Relaxed structures from a DFT study of CH3CCCCH2 adsorbed on Co/Si-terminated CoSi2(110)

They can include metastable forms and reference structures, such as a clean host or a free molecule. Learned potentials proposed many of the starting structures, and made any amorphous part.

A slab (C5Co30H5Si60), relaxed in rev-vdW-DF2 with the first 54 atoms held:
100
Lattice="11.3475 0 0 -3.7825 10.6985 0 0 0 25" pbc="T T F"
Co 0 0 6
Si 6.935 0.446 6
Si 9.456 1.337 6
Co 5.043 1.783 6
Si 0.63 2.229 6
Si 3.152 3.12 6
Co -1.261 3.566 6
Si 5.674 4.012 6
Si 8.195 4.904 6
Co 3.783 5.349 6
Si -0.63 5.795 6
Si 1.891 6.687 6
Co -2.522 7.132 6
Si 4.413 7.578 6
Si 6.935 8.47 6
Co 2.522 8.915 6
Si -1.891 9.361 6
Si 0.63 10.253 6
Si 1.261 0.446 7.891
Co 8.195 0.892 7.891
Si 3.783 1.337 7.891
Si 6.304 2.229 7.891
Co 1.891 2.675 7.891
Si 8.826 3.12 7.891
Si 0 4.012 7.891
Co 6.935 4.458 7.891
Si 2.522 4.904 7.891
Si 5.043 5.795 7.891
Co 0.63 6.241 7.891
Si 7.565 6.687 7.891
Si -1.261 7.578 7.891
Co 5.674 8.024 7.891
Si 1.261 8.47 7.891
Si 3.782 9.361 7.891
Co -0.63 9.807 7.891
Si 6.304 10.253 7.891
Co 0 0 9.783
Si 6.935 0.446 9.783
Si 9.456 1.337 9.783
Co 5.043 1.783 9.783
Si 0.63 2.229 9.783
Si 3.152 3.12 9.783
Co -1.261 3.566 9.783
Si 5.674 4.012 9.783
Si 8.195 4.904 9.783
Co 3.783 5.349 9.783
Si -0.63 5.795 9.783
Si 1.891 6.687 9.783
Co -2.522 7.132 9.783
Si 4.413 7.578 9.783
Si 6.935 8.47 9.783
Co 2.522 8.915 9.783
Si -1.891 9.361 9.783
Si 0.63 10.253 9.783
Co 8.234 0.882 11.59
Si 8.805 3.115 11.633
Co 6.938 4.442 11.611
Co 5.63 8.008 11.611
Co -0.655 9.806 11.589
Si 1.249 0.429 11.693
Si 3.81 1.286 11.665
Si 6.347 2.205 11.663
Si 0.013 4.033 11.711
Si 2.548 4.916 11.747
Si 5.035 5.773 11.709
Co 0.635 6.265 11.734
Si 7.51 6.674 11.665
Si -1.286 7.576 11.721
Si 1.23 8.514 11.67
Si 3.792 9.379 11.665
Si 6.313 10.215 11.683
Co 1.935 2.679 11.77
Co 5.186 1.552 13.516
Si 0.501 2.132 13.464
Co 9.99 3.495 13.464
Si 5.752 3.897 13.53
Si 1.994 6.905 13.498
Co 8.641 7.255 13.518
Co 2.49 9.189 13.498
Si 9.496 1.249 13.582
Si 3.336 2.958 13.587
Si 8.121 4.945 13.586
Co 3.861 5.329 13.638
Si -0.839 5.77 13.559
Si 4.352 7.654 13.594
Si 6.656 8.405 13.641
Si -1.808 9.382 13.555
Si 0.436 10.173 13.628
Co 7.569 10.545 13.56
Si 7.244 0.551 13.67
C 2.31 5.123 14.992
C 1.343 6.038 15.01
C 3.104 4.018 15.136
C -0.087 5.988 15.358
H -0.458 6.932 15.786
H -0.385 5.14 15.995
H 4.741 3.112 16.239
C 3.841 3.718 16.423
H 4.133 4.643 16.942
H 3.177 3.141 17.088

A slab (C5Co30H5Si60), relaxed in rev-vdW-DF2 with the first 54 atoms held:
100
Lattice="11.3475 0 0 -3.7825 10.6985 0 0 0 25" pbc="T T F"
Co 0 0 6
Si 6.935 0.446 6
Si 9.456 1.337 6
Co 5.043 1.783 6
Si 0.63 2.229 6
Si 3.152 3.12 6
Co -1.261 3.566 6
Si 5.674 4.012 6
Si 8.195 4.904 6
Co 3.783 5.349 6
Si -0.63 5.795 6
Si 1.891 6.687 6
Co -2.522 7.132 6
Si 4.413 7.578 6
Si 6.935 8.47 6
Co 2.522 8.915 6
Si -1.891 9.361 6
Si 0.63 10.253 6
Si 1.261 0.446 7.891
Co 8.195 0.892 7.891
Si 3.783 1.337 7.891
Si 6.304 2.229 7.891
Co 1.891 2.675 7.891
Si 8.826 3.12 7.891
Si 0 4.012 7.891
Co 6.935 4.458 7.891
Si 2.522 4.904 7.891
Si 5.043 5.795 7.891
Co 0.63 6.241 7.891
Si 7.565 6.687 7.891
Si -1.261 7.578 7.891
Co 5.674 8.024 7.891
Si 1.261 8.47 7.891
Si 3.782 9.361 7.891
Co -0.63 9.807 7.891
Si 6.304 10.253 7.891
Co 0 0 9.783
Si 6.935 0.446 9.783
Si 9.456 1.337 9.783
Co 5.043 1.783 9.783
Si 0.63 2.229 9.783
Si 3.152 3.12 9.783
Co -1.261 3.566 9.783
Si 5.674 4.012 9.783
Si 8.195 4.904 9.783
Co 3.783 5.349 9.783
Si -0.63 5.795 9.783
Si 1.891 6.687 9.783
Co -2.522 7.132 9.783
Si 4.413 7.578 9.783
Si 6.935 8.47 9.783
Co 2.522 8.915 9.783
Si -1.891 9.361 9.783
Si 0.63 10.253 9.783
Si 8.778 3.123 11.612
Co 0.587 6.2 11.645
Co 5.666 8.032 11.645
Co -0.599 9.816 11.634
Si 1.264 0.409 11.689
Co 8.233 0.91 11.731
Si 3.838 1.332 11.732
Si 6.304 2.241 11.677
Co 1.896 2.648 11.745
Si -0.035 3.974 11.701
Co 6.908 4.509 11.701
Si 2.499 4.893 11.664
Si 5.001 5.835 11.66
Si 7.571 6.732 11.654
Si -1.271 7.584 11.694
Si 1.26 8.431 11.684
Si 3.765 9.332 11.664
Si 6.33 10.237 11.671
Si 6.959 0.266 13.466
Si 0.468 2.16 13.465
Si 3.271 3.106 13.518
Si 5.603 4.117 13.509
Co 3.722 5.354 13.531
Si -0.697 5.71 13.512
Si 1.823 6.627 13.529
Si 4.407 7.553 13.507
Si 6.93 8.442 13.523
Si -1.862 9.372 13.522
Si 0.63 10.215 13.547
Co 9.89 3.466 13.555
Si 8.175 5.014 13.568
Co -2.524 7.156 13.561
Co 2.498 8.832 13.563
Co 7.567 10.636 13.56
Co 5.218 1.702 13.665
Si 9.399 1.067 13.828
C 6.628 3.132 14.738
C 8.055 3.348 14.668
C 9.11 2.478 15.098
C 5.974 2.171 15.571
H 5.04 2.458 16.063
H 6.586 1.471 16.151
C 9.776 2.531 16.446
H -0.656 1.922 16.469
H 10.031 3.568 16.719
H 9.086 2.145 17.218

A slab (C5Co30H5Si60), relaxed in rev-vdW-DF2 with the first 54 atoms held:
100
Lattice="11.3475 0 0 -3.7825 10.6985 0 0 0 25" pbc="T T F"
Co 0 0 6
Si 6.935 0.446 6
Si 9.456 1.337 6
Co 5.043 1.783 6
Si 0.63 2.229 6
Si 3.152 3.12 6
Co -1.261 3.566 6
Si 5.674 4.012 6
Si 8.195 4.904 6
Co 3.783 5.349 6
Si -0.63 5.795 6
Si 1.891 6.687 6
Co -2.522 7.132 6
Si 4.413 7.578 6
Si 6.935 8.47 6
Co 2.522 8.915 6
Si -1.891 9.361 6
Si 0.63 10.253 6
Si 1.261 0.446 7.891
Co 8.195 0.892 7.891
Si 3.783 1.337 7.891
Si 6.304 2.229 7.891
Co 1.891 2.675 7.891
Si 8.826 3.12 7.891
Si 0 4.012 7.891
Co 6.935 4.458 7.891
Si 2.522 4.904 7.891
Si 5.043 5.795 7.891
Co 0.63 6.241 7.891
Si 7.565 6.687 7.891
Si -1.261 7.578 7.891
Co 5.674 8.024 7.891
Si 1.261 8.47 7.891
Si 3.782 9.361 7.891
Co -0.63 9.807 7.891
Si 6.304 10.253 7.891
Co 0 0 9.783
Si 6.935 0.446 9.783
Si 9.456 1.337 9.783
Co 5.043 1.783 9.783
Si 0.63 2.229 9.783
Si 3.152 3.12 9.783
Co -1.261 3.566 9.783
Si 5.674 4.012 9.783
Si 8.195 4.904 9.783
Co 3.783 5.349 9.783
Si -0.63 5.795 9.783
Si 1.891 6.687 9.783
Co -2.522 7.132 9.783
Si 4.413 7.578 9.783
Si 6.935 8.47 9.783
Co 2.522 8.915 9.783
Si -1.891 9.361 9.783
Si 0.63 10.253 9.783
Co 8.171 0.844 11.618
Co 1.937 2.727 11.603
Co 0.555 6.267 11.623
Co -0.657 9.819 11.645
Si 1.263 0.511 11.685
Si 3.79 1.353 11.686
Si 6.309 2.202 11.669
Si 8.862 3.041 11.673
Si 0.022 4.016 11.687
Co 6.999 4.422 11.722
Si 2.499 4.976 11.68
Si 5.021 5.804 11.695
Si 7.586 6.674 11.696
Si -1.326 7.598 11.75
Co 5.687 8.002 11.708
Si 1.245 8.482 11.685
Si 3.766 9.331 11.674
Si 6.319 10.284 11.68
Co 5.03 1.825 13.529
Co -1.133 3.369 13.54
Si 5.624 4.067 13.511
Si 8.414 4.801 13.52
Si 6.947 8.697 13.507
Si 0.666 10.24 13.537
Co -0.025 0.247 13.57
Si 6.892 0.423 13.555
Si 9.258 1.279 13.584
Si 0.928 2.349 13.646
Si 3.177 3.27 13.565
Co 3.607 5.547 13.599
Si -0.618 5.734 13.597
Si 1.651 6.712 13.592
Co 8.736 7.211 13.631
Co 2.577 8.833 13.559
Si -1.922 9.482 13.553
Si 4.64 7.846 13.892
C 6.106 5.466 14.73
C 7.465 5.726 14.857
C 4.934 6.29 15.019
H -2.514 7.345 15.594
C 3.816 5.757 15.695
C 8.072 6.586 15.941
H 3.027 6.422 16.051
H 3.924 4.82 16.25
H 7.304 7.146 16.496
H 8.651 5.95 16.632

A slab (C5Co30H5Si60), relaxed in rev-vdW-DF2 with the first 54 atoms held:
100
Lattice="11.3475 0 0 -3.7825 10.6985 0 0 0 25" pbc="T T F"
Co 0 0 6
Si 6.935 0.446 6
Si 9.456 1.337 6
Co 5.043 1.783 6
Si 0.63 2.229 6
Si 3.152 3.12 6
Co -1.261 3.566 6
Si 5.674 4.012 6
Si 8.195 4.904 6
Co 3.783 5.349 6
Si -0.63 5.795 6
Si 1.891 6.687 6
Co -2.522 7.132 6
Si 4.413 7.578 6
Si 6.935 8.47 6
Co 2.522 8.915 6
Si -1.891 9.361 6
Si 0.63 10.253 6
Si 1.261 0.446 7.891
Co 8.195 0.892 7.891
Si 3.783 1.337 7.891
Si 6.304 2.229 7.891
Co 1.891 2.675 7.891
Si 8.826 3.12 7.891
Si 0 4.012 7.891
Co 6.935 4.458 7.891
Si 2.522 4.904 7.891
Si 5.043 5.795 7.891
Co 0.63 6.241 7.891
Si 7.565 6.687 7.891
Si -1.261 7.578 7.891
Co 5.674 8.024 7.891
Si 1.261 8.47 7.891
Si 3.782 9.361 7.891
Co -0.63 9.807 7.891
Si 6.304 10.253 7.891
Co 0 0 9.783
Si 6.935 0.446 9.783
Si 9.456 1.337 9.783
Co 5.043 1.783 9.783
Si 0.63 2.229 9.783
Si 3.152 3.12 9.783
Co -1.261 3.566 9.783
Si 5.674 4.012 9.783
Si 8.195 4.904 9.783
Co 3.783 5.349 9.783
Si -0.63 5.795 9.783
Si 1.891 6.687 9.783
Co -2.522 7.132 9.783
Si 4.413 7.578 9.783
Si 6.935 8.47 9.783
Co 2.522 8.915 9.783
Si -1.891 9.361 9.783
Si 0.63 10.253 9.783
Co 8.211 0.903 11.603
Co 6.906 4.482 11.623
Co 5.646 8.015 11.643
Si 1.252 0.426 11.68
Si 3.812 1.303 11.656
Si 6.311 2.237 11.683
Co 1.911 2.648 11.703
Si 8.793 3.136 11.665
Si -0.049 3.994 11.724
Si 2.524 4.896 11.669
Si 5.011 5.794 11.708
Si 7.556 6.703 11.675
Si -1.272 7.58 11.678
Si 1.266 8.486 11.669
Si 3.783 9.382 11.669
Co -0.641 9.798 11.652
Si 6.303 10.255 11.683
Co 0.651 6.223 11.806
Co 11.322 0.032 13.545
Si 6.986 0.473 13.515
Si 9.417 1.337 13.549
Co 5.081 1.772 13.543
Si 0.6 2.269 13.55
Si 3.274 3.076 13.47
Si 5.686 4.018 13.548
Si 8.066 4.967 13.55
Co 8.805 7.147 13.542
Si 4.394 7.58 13.536
Si 6.917 8.492 13.521
Co 2.544 8.976 13.521
Si -1.936 9.373 13.528
Si 0.659 10.264 13.499
Co 9.871 3.561 13.569
Co 3.747 5.299 13.615
Si -0.708 5.778 13.597
Si 1.832 6.852 13.688
C 0.984 3.739 14.728
C 2.213 4.358 14.711
C -0.231 4.477 15.141
C 2.473 5.731 15.063
H -1.097 3.786 15.401
H -0.175 5.153 16.009
C 2.897 6.178 16.434
H 3.244 7.222 16.427
H 3.701 5.538 16.831
H 2.044 6.111 17.134

A slab (C5Co30H5Si60), relaxed in rev-vdW-DF2 with the first 54 atoms held:
100
Lattice="11.3475 0 0 -3.7825 10.6985 0 0 0 25" pbc="T T F"
Co 0 0 6
Si 6.935 0.446 6
Si 9.456 1.337 6
Co 5.043 1.783 6
Si 0.63 2.229 6
Si 3.152 3.12 6
Co -1.261 3.566 6
Si 5.674 4.012 6
Si 8.195 4.904 6
Co 3.783 5.349 6
Si -0.63 5.795 6
Si 1.891 6.687 6
Co -2.522 7.132 6
Si 4.413 7.578 6
Si 6.935 8.47 6
Co 2.522 8.915 6
Si -1.891 9.361 6
Si 0.63 10.253 6
Si 1.261 0.446 7.891
Co 8.195 0.892 7.891
Si 3.783 1.337 7.891
Si 6.304 2.229 7.891
Co 1.891 2.675 7.891
Si 8.826 3.12 7.891
Si 0 4.012 7.891
Co 6.935 4.458 7.891
Si 2.522 4.904 7.891
Si 5.043 5.795 7.891
Co 0.63 6.241 7.891
Si 7.565 6.687 7.891
Si -1.261 7.578 7.891
Co 5.674 8.024 7.891
Si 1.261 8.47 7.891
Si 3.782 9.361 7.891
Co -0.63 9.807 7.891
Si 6.304 10.253 7.891
Co 0 0 9.783
Si 6.935 0.446 9.783
Si 9.456 1.337 9.783
Co 5.043 1.783 9.783
Si 0.63 2.229 9.783
Si 3.152 3.12 9.783
Co -1.261 3.566 9.783
Si 5.674 4.012 9.783
Si 8.195 4.904 9.783
Co 3.783 5.349 9.783
Si -0.63 5.795 9.783
Si 1.891 6.687 9.783
Co -2.522 7.132 9.783
Si 4.413 7.578 9.783
Si 6.935 8.47 9.783
Co 2.522 8.915 9.783
Si -1.891 9.361 9.783
Si 0.63 10.253 9.783
Co 8.245 0.91 11.611
Co 6.903 4.436 11.599
Co 0.686 6.282 11.615
Co 5.672 8.018 11.648
Si 1.244 0.468 11.7
Si 3.762 1.298 11.723
Si 6.345 2.204 11.651
Co 1.89 2.702 11.732
Si 8.823 3.142 11.684
Si 0.012 4.075 11.678
Si 2.535 4.923 11.703
Si 5.052 5.797 11.664
Si 7.545 6.653 11.674
Si -1.246 7.506 11.671
Si 1.255 8.518 11.714
Si 3.793 9.399 11.688
Co -0.697 9.763 11.667
Si 6.307 10.235 11.678
Co 5.24 1.599 13.496
Si 0.449 2.321 13.536
Co 9.988 3.806 13.53
Co 3.829 5.427 13.501
Co 8.868 6.796 13.524
Si -1.98 9.053 13.515
Si 9.511 1.395 13.569
Si 3.358 3.102 13.556
Si 5.675 3.935 13.58
Si -0.368 5.882 13.627
Si 1.944 6.83 13.555
Si 4.372 7.709 13.571
Si 6.964 8.334 13.589
Co 2.475 9.168 13.565
Si 0.38 10.261 13.629
Co -3.729 10.609 13.566
Si 7.265 0.546 13.691
Si 7.901 4.738 13.675
C 1.611 0.419 14.664
C 1.622 1.767 14.897
C -1.113 10.081 14.893
C 2.723 2.617 15.363
H 3.524 2.111 15.925
H 2.41 3.537 15.877
H -0.138 8.778 16.328
C -0.845 9.621 16.314
H -1.782 9.296 16.796
H -0.42 10.436 16.922
